Relaxed structures from a DFT study of benzotriazole adsorbed on bare monoclinic ZrO2(-111)

They can include metastable forms and reference structures, such as a clean host or a free molecule. Learned potentials proposed many of the starting structures, and made any amorphous part.

A slab (C6H5N3O72Zr36), relaxed in r2SCAN+rVV10 with the first 36 atoms held:
122
Lattice="11.9703 0 0 -4.9808 11.1149 0 0 0 30" pbc="T T F"
O 8.003 3.232 5
O 2.352 6.937 5
O -3.298 10.642 5
O 10.682 0.442 5.446
O 5.032 4.147 5.446
O -0.619 7.852 5.446
O 4.436 0.532 5.537
O -1.214 4.237 5.537
O 5.106 7.942 5.537
O 8.232 0.659 5.926
Zr 9.528 2.347 5.899
O 2.582 4.364 5.926
Zr 3.877 6.052 5.899
O -3.069 8.069 5.926
Zr -1.773 9.757 5.899
O 1.8 2.027 6.142
O 8.12 5.732 6.142
O 2.47 9.437 6.142
Zr 3.832 2.599 6.155
Zr -1.819 6.304 6.155
Zr 4.501 10.009 6.155
Zr 6.307 0.128 6.431
Zr 0.589 0.353 6.428
Zr 0.657 3.833 6.431
Zr 6.909 4.058 6.428
Zr 6.976 7.538 6.431
Zr 1.258 7.763 6.428
O 5.876 2.143 6.948
O 0.226 5.848 6.948
O 6.546 9.553 6.948
O -0.562 2.257 7.149
O 5.758 5.962 7.149
O 0.108 9.667 7.149
O 8.593 3.098 7.498
O 2.943 6.803 7.498
O -2.708 10.508 7.498
O 3.773 2.955 8.137
O -1.875 6.65 8.135
O 4.442 10.372 8.137
O 6.695 0.213 8.513
O 1.04 3.921 8.512
O 7.363 7.622 8.508
O 0.241 0.31 8.737
O 6.561 4.005 8.737
O 0.912 7.71 8.735
Zr -0.107 5.767 9.048
Zr 6.208 9.482 9.041
Zr 5.549 2.068 9.057
O 4.257 0.471 9.211
O -1.402 4.175 9.221
O 4.92 7.881 9.194
Zr -0.28 2.298 9.309
Zr 6.039 5.993 9.282
Zr 0.395 9.696 9.284
Zr 8.613 3.59 9.526
Zr 2.969 7.315 9.518
Zr -2.684 11.026 9.513
O 9.741 1.722 9.611
O 4.092 5.427 9.608
O -1.564 9.132 9.587
Zr -2.848 7.546 9.739
Zr 8.441 0.131 9.768
Zr 2.799 3.829 9.757
O 1.773 1.897 10.08
O 8.099 5.587 10.069
O 2.453 9.3 10.072
O 7.304 1.983 10.308
O 1.647 5.682 10.301
O -4.005 9.398 10.284
O 4.546 2.937 10.657
O -1.074 6.66 10.655
O 5.228 10.345 10.657
O -0.252 2.809 11.339
O 6.075 6.524 11.303
O 0.404 10.157 11.311
O -2.385 11.049 11.645
O 8.907 3.658 11.71
O 3.256 7.342 11.657
O -3.182 7.47 11.826
O 8.087 0.039 11.869
O 2.474 3.758 11.869
Zr 7.76 5.549 12.324
Zr 1.424 1.845 12.388
Zr 7.712 2.048 12.447
Zr 2.035 5.768 12.381
Zr 2.109 9.252 12.392
Zr -3.609 9.473 12.363
Zr 4.512 3.294 12.641
O 6.516 3.891 12.577
Zr -1.123 7.031 12.629
Zr 5.199 10.691 12.632
O 0.248 0.154 12.666
O 0.909 7.575 12.704
O 5.742 1.526 12.809
O 0.103 5.24 12.891
Zr 5.136 7.249 12.906
O 6.453 8.926 12.902
Zr -0.523 10.964 12.879
Zr -1.202 3.541 12.967
O 9.696 1.567 13.12
O 3.904 5.381 13.294
O -1.752 9.071 13.283
O 3.305 1.737 13.373
O -2.337 5.559 13.393
O 3.987 9.138 13.37
O 0.349 2.669 13.841
O 6.682 6.357 13.803
O 1.003 10.099 13.814
N 7.756 2.563 14.848
N 8.7 3.466 14.84
H 8.802 5.387 15.346
H 5.181 1.515 15.478
N 8.294 4.527 15.537
C 6.696 3.054 15.563
C 5.424 2.52 15.791
C 7.029 4.347 15.996
C 4.515 3.34 16.428
H 3.508 2.982 16.598
C 6.121 5.168 16.663
C 4.862 4.641 16.855
H 6.377 6.174 16.966
H 4.105 5.247 17.338

A slab (C6H5N3O72Zr36), relaxed in r2SCAN+rVV10 with the first 36 atoms held:
122
Lattice="11.9703 0 0 -4.9808 11.1149 0 0 0 30" pbc="T T F"
O 8.003 3.232 5
O 2.352 6.937 5
O -3.298 10.642 5
O 10.682 0.442 5.446
O 5.032 4.147 5.446
O -0.619 7.852 5.446
O 4.436 0.532 5.537
O -1.214 4.237 5.537
O 5.106 7.942 5.537
O 8.232 0.659 5.926
Zr 9.528 2.347 5.899
O 2.582 4.364 5.926
Zr 3.877 6.052 5.899
O -3.069 8.069 5.926
Zr -1.773 9.757 5.899
O 1.8 2.027 6.142
O 8.12 5.732 6.142
O 2.47 9.437 6.142
Zr 3.832 2.599 6.155
Zr -1.819 6.304 6.155
Zr 4.501 10.009 6.155
Zr 6.307 0.128 6.431
Zr 0.589 0.353 6.428
Zr 0.657 3.833 6.431
Zr 6.909 4.058 6.428
Zr 6.976 7.538 6.431
Zr 1.258 7.763 6.428
O 5.876 2.143 6.948
O 0.226 5.848 6.948
O 6.546 9.553 6.948
O -0.562 2.257 7.149
O 5.758 5.962 7.149
O 0.108 9.667 7.149
O 8.593 3.098 7.498
O 2.943 6.803 7.498
O -2.708 10.508 7.498
O 3.772 2.969 8.13
O -1.871 6.66 8.139
O 4.45 10.383 8.137
O 6.694 0.205 8.51
O 1.043 3.924 8.509
O 7.366 7.627 8.508
O 0.244 0.307 8.737
O 6.561 4.011 8.735
O 0.916 7.713 8.738
Zr 6.208 9.48 9.047
Zr 5.544 2.072 9.059
Zr -0.106 5.769 9.051
O 4.254 0.466 9.2
O -1.401 4.178 9.21
O 4.911 7.888 9.163
Zr -0.273 2.297 9.291
Zr 6.042 5.996 9.282
Zr 0.396 9.7 9.286
Zr 8.612 3.593 9.523
Zr 2.97 7.319 9.514
Zr -2.681 11.024 9.514
O 9.757 1.721 9.62
O 4.101 5.436 9.633
O -1.566 9.133 9.592
Zr -2.847 7.547 9.745
Zr 8.445 0.136 9.76
Zr 2.804 3.83 9.759
O 1.777 1.898 10.08
O 8.11 5.593 10.064
O 2.457 9.306 10.08
O 7.315 1.975 10.273
O 1.649 5.686 10.309
O -4.005 9.396 10.296
O 4.505 2.908 10.635
O -1.074 6.656 10.672
O 5.228 10.336 10.675
O -0.221 2.843 11.314
O 6.113 6.64 11.27
O 0.399 10.157 11.311
O 8.934 3.632 11.689
O 3.269 7.351 11.659
O -2.388 11.056 11.654
O -3.177 7.474 11.845
O 8.108 0.075 11.866
O 2.493 3.775 11.889
O 6.491 3.932 12.271
Zr 7.765 5.555 12.305
Zr 1.448 1.851 12.385
Zr 7.684 2.075 12.419
Zr 2.049 5.786 12.391
Zr 2.102 9.267 12.382
Zr -3.61 9.48 12.372
O 0.232 0.18 12.632
Zr 4.525 3.302 12.643
Zr -1.134 7.021 12.648
Zr 5.189 10.731 12.648
O 5.724 1.532 12.7
O 0.909 7.589 12.699
Zr -1.167 3.574 12.904
O 0.123 5.259 12.918
Zr 5.145 7.291 12.872
Zr -0.522 10.98 12.888
O 6.458 8.964 12.97
O 9.616 1.629 13.257
O 3.905 5.413 13.344
O -2.343 5.482 13.347
O -1.752 9.074 13.284
O 3.312 1.739 13.383
O 3.987 9.173 13.358
O 0.344 2.664 13.825
O 6.634 6.305 13.78
O 1.018 10.127 13.807
N 7.155 2.808 14.733
N 5.979 3.375 14.782
H 9.882 2.416 15.506
C 7.979 3.448 15.62
H 5.247 5.024 15.627
N 6.003 4.352 15.676
C 9.329 3.242 15.936
C 7.243 4.488 16.215
C 9.897 4.143 16.811
H -1.027 4.036 17.068
C 7.818 5.394 17.104
C 9.157 5.204 17.377
H 7.256 6.211 17.535
H -2.31 5.891 18.046

A slab (C6H5N3O72Zr36), relaxed in r2SCAN+rVV10 with the first 36 atoms held:
122
Lattice="11.9703 0 0 -4.9808 11.1149 0 0 0 30" pbc="T T F"
O 8.003 3.232 5
O 2.352 6.937 5
O -3.298 10.642 5
O 10.682 0.442 5.446
O 5.032 4.147 5.446
O -0.619 7.852 5.446
O 4.436 0.532 5.537
O -1.214 4.237 5.537
O 5.106 7.942 5.537
O 8.232 0.659 5.926
Zr 9.528 2.347 5.899
O 2.582 4.364 5.926
Zr 3.877 6.052 5.899
O -3.069 8.069 5.926
Zr -1.773 9.757 5.899
O 1.8 2.027 6.142
O 8.12 5.732 6.142
O 2.47 9.437 6.142
Zr 3.832 2.599 6.155
Zr -1.819 6.304 6.155
Zr 4.501 10.009 6.155
Zr 6.307 0.128 6.431
Zr 0.589 0.353 6.428
Zr 0.657 3.833 6.431
Zr 6.909 4.058 6.428
Zr 6.976 7.538 6.431
Zr 1.258 7.763 6.428
O 5.876 2.143 6.948
O 0.226 5.848 6.948
O 6.546 9.553 6.948
O -0.562 2.257 7.149
O 5.758 5.962 7.149
O 0.108 9.667 7.149
O 8.593 3.098 7.498
O 2.943 6.803 7.498
O -2.708 10.508 7.498
O 3.772 2.969 8.13
O -1.87 6.66 8.139
O 4.45 10.383 8.137
O 6.694 0.205 8.51
O 1.043 3.924 8.509
O 7.366 7.628 8.508
O 0.244 0.308 8.737
O 6.561 4.011 8.735
O 0.916 7.713 8.738
Zr 6.208 9.481 9.047
Zr 5.544 2.072 9.059
Zr -0.106 5.769 9.051
O 4.254 0.467 9.199
O -1.401 4.178 9.21
O 4.911 7.888 9.162
Zr -0.273 2.297 9.291
Zr 6.042 5.996 9.282
Zr 0.396 9.7 9.286
Zr 8.612 3.593 9.523
Zr 2.97 7.32 9.514
Zr -2.681 11.025 9.514
O 9.757 1.721 9.62
O 4.101 5.436 9.633
O -1.566 9.134 9.592
Zr -2.847 7.548 9.744
Zr 8.445 0.136 9.76
Zr 2.804 3.83 9.758
O 1.777 1.898 10.08
O 8.11 5.593 10.064
O 2.457 9.306 10.08
O 7.315 1.975 10.273
O 1.649 5.686 10.309
O -4.005 9.397 10.295
O 4.505 2.909 10.635
O -1.074 6.657 10.671
O 5.228 10.336 10.675
O -0.221 2.844 11.314
O 6.113 6.641 11.269
O 0.399 10.157 11.311
O 8.934 3.633 11.689
O 3.269 7.351 11.659
O -2.388 11.056 11.654
O -3.177 7.475 11.844
O 8.108 0.076 11.866
O 2.494 3.776 11.889
O 6.491 3.933 12.272
Zr 7.765 5.556 12.304
Zr 1.448 1.852 12.385
Zr 7.684 2.075 12.419
Zr 2.049 5.786 12.391
Zr 2.102 9.268 12.382
Zr -3.61 9.481 12.371
O 0.232 0.181 12.631
Zr 4.525 3.301 12.643
Zr -1.134 7.022 12.648
Zr 5.189 10.732 12.647
O 5.724 1.532 12.699
O 0.91 7.589 12.699
Zr -1.167 3.575 12.904
O 0.123 5.26 12.918
Zr 5.145 7.293 12.871
Zr -0.522 10.98 12.888
O 6.458 8.965 12.97
O 9.617 1.629 13.255
O 3.906 5.414 13.344
O -2.343 5.483 13.345
O -1.752 9.075 13.284
O 3.312 1.739 13.383
O 3.987 9.173 13.358
O 0.344 2.665 13.825
O 6.635 6.308 13.779
O 1.018 10.127 13.807
N 7.157 2.808 14.733
N 5.98 3.372 14.782
H 9.889 2.431 15.496
C 7.984 3.459 15.608
H 5.25 5.03 15.61
N 6.006 4.359 15.665
C 9.336 3.262 15.918
C 7.249 4.505 16.194
C 9.908 4.177 16.776
H -1.013 4.077 17.027
C 7.827 5.425 17.066
C 9.169 5.244 17.331
H 7.265 6.247 17.489
H -2.296 5.942 17.986

A slab (C6H5N3O72Zr36), relaxed in r2SCAN+rVV10 with the first 36 atoms held:
122
Lattice="11.9703 0 0 -4.9808 11.1149 0 0 0 30" pbc="T T F"
O 8.003 3.232 5
O 2.352 6.937 5
O -3.298 10.642 5
O 10.682 0.442 5.446
O 5.032 4.147 5.446
O -0.619 7.852 5.446
O 4.436 0.532 5.537
O -1.214 4.237 5.537
O 5.106 7.942 5.537
O 8.232 0.659 5.926
Zr 9.528 2.347 5.899
O 2.582 4.364 5.926
Zr 3.877 6.052 5.899
O -3.069 8.069 5.926
Zr -1.773 9.757 5.899
O 1.8 2.027 6.142
O 8.12 5.732 6.142
O 2.47 9.437 6.142
Zr 3.832 2.599 6.155
Zr -1.819 6.304 6.155
Zr 4.501 10.009 6.155
Zr 6.307 0.128 6.431
Zr 0.589 0.353 6.428
Zr 0.657 3.833 6.431
Zr 6.909 4.058 6.428
Zr 6.976 7.538 6.431
Zr 1.258 7.763 6.428
O 5.876 2.143 6.948
O 0.226 5.848 6.948
O 6.546 9.553 6.948
O -0.562 2.257 7.149
O 5.758 5.962 7.149
O 0.108 9.667 7.149
O 8.593 3.098 7.498
O 2.943 6.803 7.498
O -2.708 10.508 7.498
O 3.772 2.97 8.128
O -1.87 6.661 8.139
O 4.45 10.383 8.138
O 6.694 0.205 8.51
O 1.042 3.924 8.509
O 7.366 7.628 8.508
O 0.244 0.307 8.737
O 6.56 4.011 8.735
O 0.917 7.714 8.738
Zr 6.207 9.481 9.048
Zr 5.544 2.071 9.059
Zr -0.107 5.769 9.051
O 4.253 0.466 9.197
O -1.402 4.179 9.21
O 4.91 7.888 9.162
Zr -0.274 2.296 9.29
Zr 6.041 5.996 9.282
Zr 0.395 9.7 9.286
Zr 8.611 3.594 9.523
Zr 2.97 7.32 9.515
Zr -2.682 11.025 9.514
O 9.757 1.721 9.62
O 4.101 5.436 9.636
O -1.566 9.134 9.593
Zr -2.848 7.547 9.745
Zr 8.445 0.136 9.761
Zr 2.804 3.83 9.757
O 1.776 1.898 10.079
O 8.109 5.594 10.063
O 2.457 9.307 10.082
O 7.315 1.974 10.273
O 1.649 5.687 10.307
O -4.006 9.396 10.297
O 4.501 2.904 10.632
O -1.075 6.656 10.672
O 5.228 10.336 10.678
O -0.222 2.842 11.314
O 6.114 6.645 11.27
O 0.4 10.161 11.311
O 8.934 3.633 11.687
O 3.27 7.351 11.66
O -2.39 11.057 11.654
O -3.178 7.473 11.846
O 8.11 0.079 11.869
O 2.492 3.776 11.886
O 6.488 3.933 12.253
Zr 7.763 5.555 12.304
Zr 1.447 1.852 12.384
Zr 7.681 2.08 12.418
Zr 2.047 5.787 12.39
Zr 2.101 9.269 12.382
Zr -3.612 9.481 12.372
O 0.23 0.181 12.633
Zr 4.522 3.304 12.639
Zr -1.135 7.02 12.649
O 5.724 1.534 12.702
O 0.908 7.591 12.697
Zr 5.188 10.734 12.651
Zr -1.169 3.573 12.902
O 0.122 5.26 12.917
Zr 5.145 7.292 12.873
Zr -0.523 10.981 12.887
O 6.457 8.964 12.974
O 9.612 1.637 13.267
O 3.9 5.414 13.346
O -2.344 5.479 13.347
O -1.752 9.075 13.283
O 3.312 1.741 13.382
O 3.986 9.175 13.36
O 0.344 2.666 13.824
O 6.631 6.297 13.78
O 1.017 10.128 13.807
N 7.132 2.848 14.723
N 5.945 3.39 14.762
H 9.844 2.482 15.542
H 5.151 4.987 15.647
C 7.921 3.473 15.651
N 5.926 4.337 15.688
C 9.265 3.28 15.992
C 7.149 4.475 16.265
C 9.791 4.152 16.922
H -1.139 4.055 17.206
C 7.68 5.352 17.208
C 9.014 5.173 17.512
H 7.09 6.138 17.66
H -2.487 5.837 18.226

A slab (C6H5N3O72Zr36), relaxed in r2SCAN+rVV10 with the first 36 atoms held:
122
Lattice="11.9703 0 0 -4.9808 11.1149 0 0 0 30" pbc="T T F"
O 8.003 3.232 5
O 2.352 6.937 5
O -3.298 10.642 5
O 10.682 0.442 5.446
O 5.032 4.147 5.446
O -0.619 7.852 5.446
O 4.436 0.532 5.537
O -1.214 4.237 5.537
O 5.106 7.942 5.537
O 8.232 0.659 5.926
Zr 9.528 2.347 5.899
O 2.582 4.364 5.926
Zr 3.877 6.052 5.899
O -3.069 8.069 5.926
Zr -1.773 9.757 5.899
O 1.8 2.027 6.142
O 8.12 5.732 6.142
O 2.47 9.437 6.142
Zr 3.832 2.599 6.155
Zr -1.819 6.304 6.155
Zr 4.501 10.009 6.155
Zr 6.307 0.128 6.431
Zr 0.589 0.353 6.428
Zr 0.657 3.833 6.431
Zr 6.909 4.058 6.428
Zr 6.976 7.538 6.431
Zr 1.258 7.763 6.428
O 5.876 2.143 6.948
O 0.226 5.848 6.948
O 6.546 9.553 6.948
O -0.562 2.257 7.149
O 5.758 5.962 7.149
O 0.108 9.667 7.149
O 8.593 3.098 7.498
O 2.943 6.803 7.498
O -2.708 10.508 7.498
O 3.776 2.953 8.135
O -1.875 6.659 8.137
O 4.441 10.368 8.14
O 6.697 0.214 8.514
O 1.04 3.919 8.509
O 7.362 7.626 8.51
O 0.239 0.305 8.738
O 6.561 4.006 8.739
O 0.913 7.714 8.736
Zr 5.548 2.067 9.05
Zr -0.111 5.772 9.049
Zr 6.209 9.482 9.048
O 4.255 0.47 9.204
O -1.402 4.178 9.208
O 4.918 7.882 9.199
Zr -0.279 2.295 9.3
Zr 6.042 5.997 9.289
Zr 0.391 9.701 9.287
Zr 8.616 3.603 9.523
Zr 2.969 7.308 9.515
Zr -2.684 11.02 9.515
O 9.738 1.725 9.607
O 4.091 5.424 9.604
O -1.561 9.132 9.596
Zr 2.796 3.829 9.749
Zr 8.449 0.134 9.77
Zr -2.851 7.542 9.751
O 1.778 1.891 10.068
O 8.101 5.596 10.068
O 2.447 9.299 10.081
O 7.3 1.983 10.31
O 1.644 5.68 10.295
O -4.002 9.395 10.294
O 4.551 2.931 10.653
O -1.079 6.655 10.663
O 5.232 10.355 10.667
O -0.248 2.813 11.32
O 6.072 6.521 11.306
O 0.409 10.19 11.319
O 3.25 7.335 11.649
O 8.902 3.654 11.681
O -2.381 11.049 11.652
O -3.184 7.47 11.846
O 8.094 0.05 11.869
O 2.468 3.755 11.851
Zr 2.121 9.23 12.347
Zr 1.436 1.84 12.372
Zr 7.701 2.072 12.409
Zr 7.763 5.545 12.352
Zr 2.035 5.763 12.377
Zr -3.611 9.475 12.378
O 0.238 0.161 12.648
Zr 4.508 3.3 12.627
O 6.518 3.88 12.591
Zr -1.134 7.016 12.643
O 0.9 7.581 12.668
Zr 5.194 10.7 12.651
O 5.757 1.529 12.87
Zr -1.182 3.548 12.945
O 0.116 5.247 12.908
Zr 5.143 7.249 12.915
O 6.444 8.933 12.894
Zr -0.522 10.964 12.898
O 9.641 1.622 13.155
O 3.906 5.361 13.27
O -2.333 5.491 13.341
O -1.738 9.077 13.277
O 3.975 9.138 13.313
O 3.317 1.743 13.358
O 0.373 2.671 13.813
O 6.665 6.341 13.805
O 1.029 10.086 13.834
H 6.408 2.46 15.203
H 1.996 10.613 15.199
H 7.746 4.554 15.259
C 7.47 2.437 15.408
C 8.225 3.601 15.462
C 8.138 1.242 15.705
N 2.802 11.049 15.691
C 9.595 3.58 15.809
H -1.844 4.524 15.864
N 3.872 10.277 16
C 9.496 1.224 16.073
C 10.242 2.399 16.137
N 4.898 11.031 16.24
H -0.677 2.377 16.394
